Relaxed structures: Pm-3m TbZn(110) on Im-3m V(110)

2 cells of TbZn(110) on 6 of V(110), with [1-10] along [1-1-1]; the film is strained by +2.9% and +2.9% in the plane and −2.0% along its normal. The learned potential PET-MAD placed the film on the substrate, for up to three pairs of terminations. DFT then relaxed up to 6 Å on each side of the interface, with the rest of the substrate held and the rest of the film rigid, and the same atoms of each slab alone.

The interface (10 Tb, 36 V and 10 Zn atoms), relaxed in r2SCAN+rVV10:
56
Lattice="-5.1596 0 0 0 -7.2968 0 0 0 35.84" pbc="T T F"
V -4.297 -6.093 6.635
V -1.717 -6.093 6.635
V -5.157 -3.66 6.635
V -2.577 -3.66 6.635
V -3.437 -1.228 6.635
V -0.857 -1.228 6.635
V -3.439 -4.874 8.6
V -0.859 -4.874 8.6
V -4.299 -2.441 8.6
V -1.719 -2.441 8.6
V -5.159 -0.009 8.6
V -2.579 -0.009 8.6
V -4.3 -6.082 10.735
V -1.721 -6.082 10.735
V -2.58 -3.65 10.735
V -0.001 -3.65 10.735
V -3.44 -1.218 10.735
V -0.861 -1.218 10.735
V -5.155 -7.285 12.824
V -3.439 -4.865 12.798
V -0.86 -4.864 12.817
V -4.303 -2.41 12.81
V -1.726 -2.444 12.824
V -2.577 -0.022 12.811
V -4.295 -6.098 14.877
V -1.69 -6.103 14.944
V -2.585 -3.632 14.878
V -0.031 -3.628 14.945
V -3.441 -1.216 14.894
V -0.861 -1.216 14.908
V -3.438 -4.867 16.682
V -2.5 -7.266 16.947
V -4.384 -2.467 16.94
V -5.07 -7.278 16.96
V -1.808 -2.454 16.961
V -0.862 -4.869 17.126
Zn -0.953 -6.591 19.323
Zn -0.775 -3.176 19.323
Tb -3.444 -4.885 19.44
Tb -3.446 -1.236 19.494
Zn -3.411 -6.698 21.934
Tb -0.865 -4.883 21.87
Zn -3.479 -3.071 21.934
Tb -0.865 -1.234 21.885
Zn -0.864 -6.708 24.366
Tb -3.444 -4.884 24.366
Zn -0.864 -3.06 24.366
Tb -3.444 -1.236 24.366
Zn -3.442 -6.709 26.848
Tb -0.864 -4.882 26.812
Zn -3.442 -3.06 26.848
Tb -0.864 -1.233 26.812
Zn -0.866 -6.71 29.215
Tb -3.442 -4.888 29.231
Zn -0.866 -3.061 29.215
Tb -3.442 -1.24 29.231

The strained slab of Pm-3m TbZn(110) alone (10 Tb and 10 Zn atoms), relaxed in r2SCAN+rVV10:
20
Lattice="-5.1596 0 0 0 -7.2968 0 0 0 23.04" pbc="T T F"
Zn -0.866 -6.71 6.653
Tb -3.445 -4.886 6.697
Zn -0.866 -3.062 6.653
Tb -3.445 -1.238 6.697
Zn -3.445 -6.71 9.052
Tb -0.866 -4.886 9.051
Zn -3.445 -3.062 9.052
Tb -0.866 -1.238 9.051
Zn -0.867 -6.71 11.52
Tb -3.447 -4.886 11.52
Zn -0.867 -3.062 11.52
Tb -3.447 -1.238 11.52
Zn -3.445 -6.71 14.003
Tb -0.867 -4.883 13.966
Zn -3.445 -3.062 14.003
Tb -0.867 -1.235 13.966
Zn -0.869 -6.711 16.369
Tb -3.445 -4.89 16.386
Zn -0.869 -3.063 16.369
Tb -3.445 -1.241 16.386
